Relaxed structures: Im-3m Na(100) on Fm-3m LaMg3(100)

8 cells of Na(100) on 5 of LaMg3(100), with [011] along [01-3]; the film is strained by −0.2% and −0.2% in the plane and +0.7% along its normal. The learned potential PET-MAD placed the film on the substrate, for up to three pairs of terminations. DFT then relaxed up to 6 Å on each side of the interface, with the rest of the substrate held and the rest of the film rigid, and the same atoms of each slab alone.

The interface (La20Mg60Na48), relaxed in r2SCAN+rVV10:
128
Lattice="5.2818 10.5636 0 -10.5636 5.2818 0 0 0 40.32" pbc="T T F"
La -10.557 5.279 7.418
La -5.276 5.279 7.418
La 0.006 5.279 7.418
La -5.276 10.561 7.418
La 0.006 10.561 7.418
Mg -2.644 2.638 7.689
Mg -7.926 7.92 7.689
Mg -2.644 7.92 7.689
Mg 2.638 7.919 7.689
Mg -2.644 13.201 7.689
Mg -0.003 2.638 9.345
Mg -7.912 5.282 9.346
Mg -2.63 5.282 9.346
Mg -5.285 7.92 9.345
Mg -0.003 7.92 9.345
Mg -7.912 10.564 9.346
Mg -2.63 10.564 9.346
Mg 2.652 10.564 9.346
Mg -5.285 13.202 9.345
Mg -0.003 13.202 9.345
La -2.646 2.643 11.217
Mg -10.56 5.279 11.167
Mg -5.278 5.279 11.167
Mg 0.004 5.279 11.167
La -7.928 7.924 11.217
La -2.646 7.924 11.217
La 2.636 7.924 11.217
Mg -5.278 10.561 11.167
Mg 0.004 10.561 11.167
La -2.646 13.206 11.217
Mg -5.282 2.641 13.024
Mg 0 2.641 13.024
Mg -7.923 5.282 13.024
Mg -2.641 5.282 13.024
Mg 2.641 5.282 13.024
Mg -5.282 7.923 13.024
Mg 0 7.923 13.024
Mg -2.641 10.564 13.024
Mg 2.641 10.564 13.024
Mg -5.282 13.204 13.024
La 0 0 14.891
Mg -2.641 2.641 14.891
La -5.282 5.282 14.891
La 0 5.282 14.891
Mg -7.923 7.923 14.891
Mg -2.641 7.923 14.891
Mg 2.641 7.923 14.891
La -5.282 10.564 14.891
La 0 10.564 14.891
Mg -2.641 13.204 14.891
Mg -5.231 2.63 16.649
Mg -7.911 5.33 16.685
Mg -5.294 7.934 16.661
Mg 2.651 10.582 16.708
Mg -0.005 2.652 16.848
Mg -2.627 5.216 16.777
Mg 2.615 5.289 16.825
Mg -0.052 7.887 16.789
Mg -2.671 10.563 16.776
Mg -5.25 13.202 16.777
Mg -5.259 5.261 18.41
Mg -10.449 5.287 18.454
Mg -0.052 10.496 18.471
La -2.486 13.286 18.539
Mg -0.099 5.263 18.569
La -2.794 7.898 18.633
La 2.635 8.029 18.639
Mg -5.324 10.613 18.579
La -2.797 2.52 18.726
La -7.757 7.872 18.691
Mg -2.653 10.644 20.418
Mg 0.016 2.677 20.531
Mg 2.249 5.324 20.489
Mg -0.097 7.771 20.544
Mg -5.114 13.231 20.497
Mg -2.523 5.262 20.612
Mg -8.28 5.239 20.778
Mg 3.623 10.479 20.836
Mg -5.354 3.652 21.036
Mg -5.287 6.819 21.045
Na 0.383 10.859 21.61
Na -5.487 9.974 21.878
Na -2.545 2.459 22.634
Na 3.024 7.651 22.605
Na -2.699 12.989 22.643
Na -0.035 5.491 22.81
Na -8.213 7.976 22.755
Na -2.438 8.519 22.919
Na -3.491 5.547 23.773
Na -5.27 15.514 23.82
Na -6.742 5.344 24.011
Na 0.849 8.977 24.503
Na -0.052 12.644 24.726
Na -4.473 11.35 24.835
Na -8.011 10.305 25.167
Na -0.913 3.279 25.304
Na -5.2 8.11 26.108
Na -0.562 6.436 26.531
Na -8.937 6.986 26.628
Na 3.757 7.828 26.679
Na -1.696 10.025 26.665
Na 2.542 11.265 26.7
Na -2.857 13.947 26.713
Na -4.161 4.601 26.956
Na -1.502 3.388 29.053
Na -6.783 6.029 29.053
Na -2.822 7.349 29.053
Na 1.139 8.67 29.053
Na -8.104 9.99 29.053
Na -4.143 11.31 29.053
Na -0.181 12.631 29.053
Na -5.463 15.272 29.053
Na -4.151 4.698 31.144
Na -0.19 6.018 31.144
Na -9.433 7.339 31.144
Na -5.472 8.659 31.144
Na -1.51 9.979 31.144
Na 2.451 11.3 31.144
Na -6.792 12.62 31.144
Na -2.831 13.941 31.144
Na -1.509 3.38 33.263
Na -6.791 6.021 33.263
Na -2.83 7.341 33.263
Na 1.131 8.662 33.263
Na -8.112 9.982 33.263
Na -4.15 11.303 33.263
Na -0.189 12.623 33.263
Na -5.471 15.264 33.263

The strained slab of Im-3m Na(100) alone (Na48), relaxed in r2SCAN+rVV10:
48
Lattice="5.2818 10.5636 0 -10.5636 5.2818 0 0 0 24" pbc="T T F"
Na -4.154 4.688 6.489
Na -0.194 6.003 6.483
Na -9.427 7.317 6.484
Na -5.468 8.643 6.492
Na -1.51 9.966 6.485
Na 2.453 11.29 6.486
Na -6.788 12.606 6.484
Na -2.832 13.925 6.472
Na -1.505 3.364 8.682
Na -6.798 5.998 8.687
Na -2.829 7.328 8.687
Na 1.134 8.645 8.681
Na -8.117 9.967 8.68
Na -4.149 11.291 8.685
Na -0.196 12.611 8.683
Na -5.471 15.243 8.685
Na -4.148 4.683 10.842
Na -0.188 6.005 10.844
Na -9.432 7.324 10.846
Na -5.473 8.646 10.841
Na -1.508 9.966 10.844
Na 2.45 11.288 10.843
Na -6.793 12.604 10.847
Na -2.833 13.926 10.856
Na -1.508 3.365 13.063
Na -6.79 6.006 13.063
Na -2.828 7.327 13.063
Na 1.133 8.647 13.063
Na -8.11 9.968 13.063
Na -4.149 11.288 13.063
Na -0.187 12.609 13.063
Na -5.469 15.249 13.063
Na -4.157 4.675 15.154
Na -0.196 5.996 15.154
Na -9.439 7.316 15.154
Na -5.478 8.637 15.154
Na -1.517 9.957 15.154
Na 2.445 11.278 15.154
Na -6.798 12.598 15.154
Na -2.837 13.918 15.154
Na -1.516 3.358 17.273
Na -6.797 5.999 17.273
Na -2.836 7.319 17.273
Na 1.125 8.639 17.273
Na -8.118 9.96 17.273
Na -4.157 11.28 17.273
Na -0.195 12.601 17.273
Na -5.477 15.242 17.273

The interface (La20Mg60Na48), relaxed in r2SCAN+rVV10:
128
Lattice="5.2818 10.5636 0 -10.5636 5.2818 0 0 0 40.32" pbc="T T F"
Mg -0.004 2.636 7.254
Mg -7.92 5.278 7.253
Mg -2.638 5.278 7.253
Mg -5.285 7.918 7.254
Mg -0.004 7.918 7.254
Mg -7.92 10.56 7.253
Mg -2.638 10.56 7.253
Mg 2.643 10.56 7.253
Mg -5.285 13.199 7.254
Mg -0.004 13.199 7.254
La -2.641 2.641 9.223
Mg -5.282 5.276 9.196
Mg 0 5.276 9.196
La -7.923 7.923 9.223
La -2.641 7.923 9.223
La 2.641 7.923 9.223
Mg -5.282 10.558 9.196
Mg 0 10.558 9.196
La -2.641 13.205 9.223
Mg -5.282 15.84 9.196
Mg -5.278 2.641 11.064
Mg 0.003 2.64 11.064
Mg -7.918 5.283 11.064
Mg -2.636 5.283 11.064
Mg -5.278 7.922 11.064
Mg 0.004 7.922 11.064
Mg -7.918 10.565 11.064
Mg -2.636 10.565 11.064
Mg 2.646 10.565 11.064
Mg -5.278 13.204 11.064
La 0 0 12.881
Mg -2.641 2.641 12.881
La -5.282 5.282 12.881
La 0 5.282 12.881
Mg -7.923 7.923 12.881
Mg -2.641 7.923 12.881
Mg 2.641 7.923 12.881
La -5.282 10.564 12.881
La 0 10.564 12.881
Mg -2.641 13.204 12.881
Mg -5.282 2.641 14.748
Mg 0 2.641 14.748
Mg -7.923 5.282 14.748
Mg -2.641 5.282 14.748
Mg 2.641 5.282 14.748
Mg -5.282 7.923 14.748
Mg 0 7.923 14.748
Mg -2.641 10.564 14.748
Mg 2.641 10.564 14.748
Mg -5.282 13.204 14.748
Mg 0.002 0.017 16.638
La -2.608 2.639 16.629
Mg -5.298 5.287 16.636
Mg 0.017 5.279 16.64
La -7.924 7.923 16.635
La -2.671 7.923 16.628
La 2.638 7.891 16.63
Mg -5.287 10.547 16.637
Mg 0 10.564 16.585
La -2.64 13.236 16.627
Mg -2.641 5.28 18.413
Mg -0.021 7.966 18.419
Mg 2.599 10.541 18.421
Mg -2.604 10.584 18.411
Mg -5.283 13.201 18.412
Mg 0.022 13.169 18.413
Mg 0.049 2.669 18.567
Mg -7.944 5.332 18.558
Mg -5.332 7.905 18.563
Mg -7.897 10.515 18.571
Mg -2.583 2.64 20.129
Mg -2.702 7.919 20.125
Mg 2.642 7.866 20.133
Mg -2.641 13.266 20.118
La -0.009 10.572 20.326
La -5.201 5.136 20.382
La -0.088 5.438 20.389
Mg -7.921 7.922 20.36
La 5.139 10.479 20.378
La -5.123 10.651 20.394
Na -0.053 2.837 22.659
Na -8.126 5.23 22.672
Na -5.233 7.713 22.679
Na -7.717 10.617 22.667
Na -3.998 2.306 22.932
Na -1.339 8.341 22.936
Na 2.271 9.312 22.92
Na -2.262 11.937 22.947
Na -2.626 5.298 23.76
Na -5.306 13.229 23.775
Na -1.265 0.941 24.917
Na -6.166 4.098 24.926
Na 0.893 6.571 24.859
Na -7.934 7.942 24.891
Na -4.064 9.721 24.872
Na -0.003 10.598 25.263
Na -0.16 3.918 26.778
Na -9.16 5.151 26.783
Na -5.121 6.757 26.791
Na -6.715 10.751 26.785
Na -3.748 2.755 26.929
Na -1.545 7.877 26.905
Na 2.71 9.051 26.916
Na -2.728 12.134 26.916
Na -1.327 1.357 29.167
Na -6.609 3.998 29.167
Na -2.648 5.319 29.167
Na 1.314 6.639 29.167
Na -7.929 7.96 29.167
Na -3.968 9.28 29.167
Na -0.007 10.6 29.167
Na -5.288 13.241 29.167
Na -3.977 2.667 31.257
Na -0.015 3.988 31.257
Na -9.258 5.308 31.257
Na -5.297 6.629 31.257
Na -1.336 7.949 31.257
Na 2.626 9.269 31.257
Na -6.618 10.59 31.257
Na -2.656 11.91 31.257
Na -1.335 1.349 33.377
Na -6.617 3.99 33.377
Na -2.655 5.311 33.377
Na 1.306 6.631 33.377
Na -7.937 7.952 33.377
Na -3.976 9.272 33.377
Na -0.015 10.593 33.377
Na -5.296 13.234 33.377
